Relaxed crystal structures

Li2YbGeTe4 (I-42m), relaxed in r2SCAN+rVV10:
{"group": "I-42m", "cell": {"a": 7.52, "c": 8.015}, "sites": [["Li", "4d", 0, 0.5, 0.25], ["Yb", "2a", 0, 0, 0], ["Ge", "2b", 0, 0, 0.5], ["Te", "8i", 0.2006, 0.2006, 0.3161]]}

Li2YbGeS4 (I-42m), relaxed in r2SCAN+rVV10:
{"group": "I-42m", "cell": {"a": 6.445, "c": 7.386}, "sites": [["Li", "4d", 0, 0.5, 0.25], ["Yb", "2a", 0, 0, 0], ["Ge", "2b", 0, 0, 0.5], ["S", "8i", 0.2013, 0.2013, 0.3319]]}

YbGeN2 (I-42d), relaxed in r2SCAN+rVV10:
{"group": "I-42d", "cell": {"a": 5.412, "c": 7.103}, "sites": [["Ge", "4a", 0, 0, 0], ["Yb", "4b", 0, 0, 0.5], ["N", "8d", 0.1734, 0.25, 0.125]]}

Rb8PbGe3S12 (Cm), relaxed in r2SCAN+rVV10:
{"group": "Cm", "cell": {"a": 13.545, "b": 6.895, "c": 19.342, "beta": 125.04}, "sites": [["Rb", "2a", 0.306, 0.5, 0.092], ["Rb", "2a", 0.0774, 0.5, 0.1736], ["Rb", "2a", 0.6944, 0.5, 0.9108], ["Rb", "2a", 0.9263, 0.5, 0.8159], ["Rb", "2a", 0.3155, 0.5, 0.5849], ["Rb", "2a", 0.0899, 0.5, 0.6838], ["Rb", "2a", 0.6838, 0.5, 0.3954], ["Rb", "2a", 0.9115, 0.5, 0.3145], ["Ge", "2a", 0.12, 0, 0.0875], ["Ge", "2a", 0.8836, 0, 0.9035], ["Ge", "2a", 0.8674, 0, 0.4005], ["Pb", "2a", 0.1234, 0, 0.5941], ["S", "2a", 0.2974, 0, 0.1124], ["S", "2a", 0.1075, 0, 0.1937], ["S", "2a", 0.7127, 0, 0.8885], ["S", "2a", 0.8862, 0, 0.7926], ["S", "4b", 0.0049, 0.2438, -0.006], ["S", "2a", 0.69, 0, 0.3761], ["S", "2a", 0.8796, 0, 0.2938], ["S", "2a", 0.3096, 0, 0.6045], ["S", "2a", 0.1195, 0, 0.7174], ["S", "4b", 0.9753, 0.2552, 0.489]]}

Rb12GaGe4VS18 (Cm), relaxed in r2SCAN+rVV10:
{"group": "Cm", "cell": {"a": 13.315, "b": 20.561, "c": 9.58, "beta": 124.87}, "sites": [["Rb", "2a", 0.3059, 0.5, 0.1843], ["Rb", "4b", 0.3024, 0.1674, 0.177], ["Rb", "2a", 0.6949, 0.5, 0.8108], ["Rb", "4b", 0.6924, 0.1651, 0.8086], ["Rb", "2a", 0.0909, 0.5, 0.3696], ["Rb", "4b", 0.0794, 0.1678, 0.3565], ["Rb", "2a", 0.925, 0.5, 0.6404], ["Rb", "4b", 0.9147, 0.1652, 0.6305], ["V", "2a", 0.1139, 0, 0.1637], ["Ga", "2a", 0.8801, 0, 0.8036], ["Ge", "4b", 0.1163, 0.3331, 0.1791], ["Ge", "4b", 0.8775, 0.3336, 0.8081], ["S", "2a", 0.295, 0, 0.2255], ["S", "2a", 0.1182, 0, 0.3887], ["S", "2a", 0.7076, 0, 0.7815], ["S", "2a", 0.8954, 0, 0.5886], ["S", "4b", 0.0133, 0.0837, 0.0058], ["S", "4b", 0.2931, 0.3327, 0.2187], ["S", "4b", 0.1095, 0.3328, 0.3987], ["S", "4b", 0.7, 0.3338, 0.7663], ["S", "4b", 0.885, 0.334, 0.5891], ["S", "4b", -0.0039, 0.2515, -0.0071], ["S", "4b", -0.0036, 0.415, -0.0044]]}

Rb12GaGe4VS18 (Cm), relaxed in r2SCAN+rVV10:
{"group": "Cm", "cell": {"a": 40.063, "b": 6.866, "c": 9.562, "beta": 124.77}, "sites": [["Rb", "2a", 0.102, 0.5, 0.1843], ["Rb", "2a", 0.4252, 0.5, 0.1776], ["Rb", "2a", 0.7695, 0.5, 0.1864], ["Rb", "2a", 0.2323, 0.5, 0.8156], ["Rb", "2a", 0.5654, 0.5, 0.8179], ["Rb", "2a", 0.8896, 0.5, 0.8085], ["Rb", "2a", 0.024, 0.5, 0.3602], ["Rb", "2a", 0.356, 0.5, 0.3546], ["Rb", "2a", 0.6959, 0.5, 0.3762], ["Rb", "2a", 0.3025, 0.5, 0.6342], ["Rb", "2a", 0.6415, 0.5, 0.6542], ["Rb", "2a", 0.9681, 0.5, 0.6276], ["V", "2a", 0.0352, 0, 0.1673], ["Ga", "2a", 0.2909, 0, 0.8072], ["Ge", "2a", 0.9589, 0, 0.8124], ["Ge", "2a", 0.3709, 0, 0.1783], ["Ge", "2a", 0.7021, 0, 0.1839], ["Ge", "2a", 0.6223, 0, 0.8133], ["S", "2a", 0.0949, 0, 0.2307], ["S", "2a", 0.0356, 0, 0.388], ["S", "4b", 0.0008, 0.2496, 0.0019], ["S", "2a", 0.9024, 0, 0.7849], ["S", "2a", 0.9637, 0, 0.6019], ["S", "2a", 0.4318, 0, 0.2281], ["S", "2a", 0.3707, 0, 0.4065], ["S", "4b", 0.3344, 0.2488, 0.0043], ["S", "2a", 0.2319, 0, 0.7767], ["S", "2a", 0.2928, 0, 0.5806], ["S", "2a", 0.7595, 0, 0.2146], ["S", "2a", 0.7008, 0, 0.4057], ["S", "2a", 0.5624, 0, 0.7658], ["S", "2a", 0.6252, 0, 0.5943], ["S", "4b", 0.6601, 0.2444, -0.0003]]}

Rb12GaGe4NbS18 (Cm), relaxed in r2SCAN+rVV10:
{"group": "Cm", "cell": {"a": 40.323, "b": 6.884, "c": 9.596, "beta": 124.87}, "sites": [["Rb", "2a", 0.102, 0.5, 0.1843], ["Rb", "2a", 0.4219, 0.5, 0.1687], ["Rb", "2a", 0.7683, 0.5, 0.1811], ["Rb", "2a", 0.2295, 0.5, 0.8072], ["Rb", "2a", 0.5641, 0.5, 0.8158], ["Rb", "2a", 0.8875, 0.5, 0.8], ["Rb", "2a", 0.0211, 0.5, 0.3615], ["Rb", "2a", 0.3534, 0.5, 0.3459], ["Rb", "2a", 0.6948, 0.5, 0.3703], ["Rb", "2a", 0.3003, 0.5, 0.6278], ["Rb", "2a", 0.6406, 0.5, 0.6528], ["Rb", "2a", 0.9661, 0.5, 0.6185], ["Nb", "2a", 0.0328, 0, 0.1663], ["Ga", "2a", 0.2889, 0, 0.8008], ["Ge", "2a", 0.9548, 0, 0.8006], ["Ge", "2a", 0.3685, 0, 0.171], ["Ge", "2a", 0.7004, 0, 0.1773], ["Ge", "2a", 0.6202, 0, 0.8089], ["S", "2a", 0.0955, 0, 0.2292], ["S", "2a", 0.0338, 0, 0.4014], ["S", "4b", 0.9952, 0.2575, 0.9888], ["S", "2a", 0.8988, 0, 0.7735], ["S", "2a", 0.9615, 0, 0.5964], ["S", "2a", 0.4289, 0, 0.2183], ["S", "2a", 0.3691, 0, 0.4002], ["S", "4b", 0.332, 0.2484, -0.0019], ["S", "2a", 0.2301, 0, 0.77], ["S", "2a", 0.2911, 0, 0.5758], ["S", "2a", 0.7574, 0, 0.207], ["S", "2a", 0.6998, 0, 0.3999], ["S", "2a", 0.5611, 0, 0.7667], ["S", "2a", 0.6219, 0, 0.5877], ["S", "4b", 0.6584, 0.2436, -0.006]]}

Rb12GaGe4TaS18 (Cm), relaxed in r2SCAN+rVV10:
{"group": "Cm", "cell": {"a": 40.319, "b": 6.886, "c": 9.595, "beta": 124.86}, "sites": [["Rb", "2a", 0.102, 0.5, 0.1843], ["Rb", "2a", 0.422, 0.5, 0.1682], ["Rb", "2a", 0.7682, 0.5, 0.1806], ["Rb", "2a", 0.2293, 0.5, 0.8067], ["Rb", "2a", 0.5643, 0.5, 0.8144], ["Rb", "2a", 0.8872, 0.5, 0.7992], ["Rb", "2a", 0.0213, 0.5, 0.3617], ["Rb", "2a", 0.3532, 0.5, 0.3445], ["Rb", "2a", 0.6945, 0.5, 0.3695], ["Rb", "2a", 0.3002, 0.5, 0.6272], ["Rb", "2a", 0.6403, 0.5, 0.6507], ["Rb", "2a", 0.9662, 0.5, 0.6177], ["Ta", "2a", 0.0324, 0, 0.1642], ["Ga", "2a", 0.2887, 0, 0.8001], ["Ge", "2a", 0.9545, 0, 0.7989], ["Ge", "2a", 0.3685, 0, 0.1702], ["Ge", "2a", 0.7005, 0, 0.1769], ["Ge", "2a", 0.6203, 0, 0.8087], ["S", "2a", 0.0951, 0, 0.2267], ["S", "2a", 0.0333, 0, 0.3991], ["S", "4b", 0.9952, 0.2574, 0.9885], ["S", "2a", 0.8986, 0, 0.7725], ["S", "2a", 0.9615, 0, 0.5956], ["S", "2a", 0.4289, 0, 0.2176], ["S", "2a", 0.3691, 0, 0.3996], ["S", "4b", 0.3319, 0.2483, -0.0027], ["S", "2a", 0.23, 0, 0.7696], ["S", "2a", 0.2908, 0, 0.5748], ["S", "2a", 0.7575, 0, 0.207], ["S", "2a", 0.6997, 0, 0.3993], ["S", "2a", 0.5612, 0, 0.7669], ["S", "2a", 0.6219, 0, 0.5872], ["S", "4b", 0.6585, 0.2436, -0.0066]]}

Rb12AlGe4NbS18 (Cm), relaxed in r2SCAN+rVV10:
{"group": "Cm", "cell": {"a": 40.292, "b": 6.88, "c": 9.603, "beta": 124.98}, "sites": [["Rb", "2a", 0.102, 0.5, 0.1843], ["Rb", "2a", 0.4224, 0.5, 0.1702], ["Rb", "2a", 0.771, 0.5, 0.1856], ["Rb", "2a", 0.2318, 0.5, 0.8134], ["Rb", "2a", 0.5643, 0.5, 0.8154], ["Rb", "2a", 0.8906, 0.5, 0.7999], ["Rb", "2a", 0.0205, 0.5, 0.3585], ["Rb", "2a", 0.3555, 0.5, 0.3536], ["Rb", "2a", 0.6945, 0.5, 0.3639], ["Rb", "2a", 0.3022, 0.5, 0.6349], ["Rb", "2a", 0.6404, 0.5, 0.6514], ["Rb", "2a", 0.9658, 0.5, 0.6106], ["Nb", "2a", 0.0341, 0, 0.167], ["Ge", "2a", 0.2907, 0, 0.815], ["Ge", "2a", 0.9559, 0, 0.8015], ["Al", "2a", 0.3691, 0, 0.1783], ["Ge", "2a", 0.7016, 0, 0.1794], ["Ge", "2a", 0.6214, 0, 0.8093], ["S", "2a", 0.0972, 0, 0.2317], ["S", "2a", 0.0348, 0, 0.4013], ["S", "4b", 0.9969, 0.2577, 0.989], ["S", "2a", 0.9003, 0, 0.7782], ["S", "2a", 0.9622, 0, 0.5965], ["S", "2a", 0.428, 0, 0.2109], ["S", "2a", 0.3695, 0, 0.4085], ["S", "4b", 0.3276, 0.2479, 0.9914], ["S", "2a", 0.2305, 0, 0.7656], ["S", "2a", 0.2918, 0, 0.5905], ["S", "2a", 0.7592, 0, 0.2139], ["S", "2a", 0.7005, 0, 0.4011], ["S", "2a", 0.5624, 0, 0.7681], ["S", "2a", 0.6234, 0, 0.5891], ["S", "4b", 0.6601, 0.2438, -0.005]]}

Cs12GaGe4NbS18 (Cm), relaxed in r2SCAN+rVV10:
{"group": "Cm", "cell": {"a": 41.389, "b": 7.166, "c": 9.943, "beta": 124.54}, "sites": [["Cs", "2a", 0.102, 0.5, 0.1843], ["Cs", "2a", 0.4229, 0.5, 0.1736], ["Cs", "2a", 0.7702, 0.5, 0.1816], ["Cs", "2a", 0.2341, 0.5, 0.8129], ["Cs", "2a", 0.5677, 0.5, 0.8167], ["Cs", "2a", 0.8947, 0.5, 0.8068], ["Cs", "2a", 0.022, 0.5, 0.3557], ["Cs", "2a", 0.3558, 0.5, 0.3513], ["Cs", "2a", 0.6967, 0.5, 0.3599], ["Cs", "2a", 0.3052, 0.5, 0.6407], ["Cs", "2a", 0.6427, 0.5, 0.6555], ["Cs", "2a", 0.9679, 0.5, 0.6181], ["Nb", "2a", 0.0346, 0, 0.1624], ["Ge", "2a", 0.2938, 0, 0.822], ["Ge", "2a", 0.9595, 0, 0.8087], ["Ga", "2a", 0.3705, 0, 0.1825], ["Ge", "2a", 0.7018, 0, 0.1762], ["Ge", "2a", 0.6244, 0, 0.8156], ["S", "2a", 0.0963, 0, 0.2312], ["S", "2a", 0.0345, 0, 0.3869], ["S", "4b", 0.9992, 0.2482, 0.99], ["S", "2a", 0.9053, 0, 0.7846], ["S", "2a", 0.9648, 0, 0.6082], ["S", "2a", 0.4283, 0, 0.215], ["S", "2a", 0.3697, 0, 0.4038], ["S", "4b", 0.3289, 0.2382, 0.9937], ["S", "2a", 0.2343, 0, 0.7653], ["S", "2a", 0.2954, 0, 0.6063], ["S", "2a", 0.7581, 0, 0.2124], ["S", "2a", 0.7014, 0, 0.392], ["S", "2a", 0.5666, 0, 0.7703], ["S", "2a", 0.6267, 0, 0.6037], ["S", "4b", 0.6617, 0.2334, -0.003]]}
